Na3Cu3Zn2NiO6 (P31m)

This crystal was derived from NaLiZnO2 (P3m1; itself a constructed crystal) by replacing 33.3% of the Zn by Ni in an ordered pattern, then replacing Li by Cu.

Method
We optimised the atoms and lattice with plane-wave r2SCAN in VASP, keeping the symmetry. For comparison we relaxed it with PBEsol (VASP).

Computing times, on virtual CPUs of a shared Intel Xeon server
Method | k-points | One run
r2SCAN (VASP) | 7×7×6 | 6.7 min on 16 CPUs
PBEsol (VASP) | 7×7×6 | 3.1 min on 8 CPUs
HSE06 (VASP) | 4×4×3 | 45 min on 16 CPUs
One run is the wall time to compute the 15-atom cell from scratch, at fixed geometry with those k-points, plus any analysis of its bands, orbitals and charges, which differs between methods.

An atom moved by 0.8 Å as the cell relaxed, so its bonds may not be those that it was built with. r2SCAN tends to overstate a metal's moments. The density of states is a broadened average over interpolated bands, and can be 20% or more from the value at the Fermi level itself. The spins were started parallel, and another order may lie lower. A review of the runs doubts the density of states from r2SCAN (VASP), as the average over energy may be far from the value at the Fermi level itself, and can even change the other way.

Structure
The crystal is trigonal (P31m). Its primitive cell in POSCAR format:
Na3Cu3Zn2NiO6
1.0
0 2.7534 4.769
0 2.7534 -4.769
-6.7759 0 0
Cu O Na Ni Zn
3 6 3 1 2
Direct
0.0594 0.726 0.6837
0.3333 0.274 0.6837
0.6073 0 0.6837
0.0005 0.6671 0.2596
0.3333 0.3329 0.2596
0.6662 0 0.2596
0.3333 0 0.8628
0.6667 0.6667 0.6788
0 0.3333 0.6788
0.9968 0 0.0398
0.3333 0.6635 0.0398
0.6699 0.3365 0.0398
0.3333 0 0.3819
0.6667 0.6667 0.3881
0 0.3333 0.3881

Properties
Method | Formation energy (eV/atom) | Spin moment per atom (μB) | Volume per atom (Å³) | Density of states within 0.4 eV of E_F (states/eV per atom)
r2SCAN | −1.080 | 0.13 | 11.86 | 0.32
PBEsol | −0.915 | 0.13 | 11.75 | 0.46

It has no band gap in r2SCAN, and the states at the Fermi level are mainly Cu d, Ni d and O p. PBEsol+DMFT in the program w2dynamics has no result, as its Monte Carlo chains stayed in different states.

Stability
At 0 K, the machine-learned potential PET-OMat-S finds a vibration that is very soft or unstable.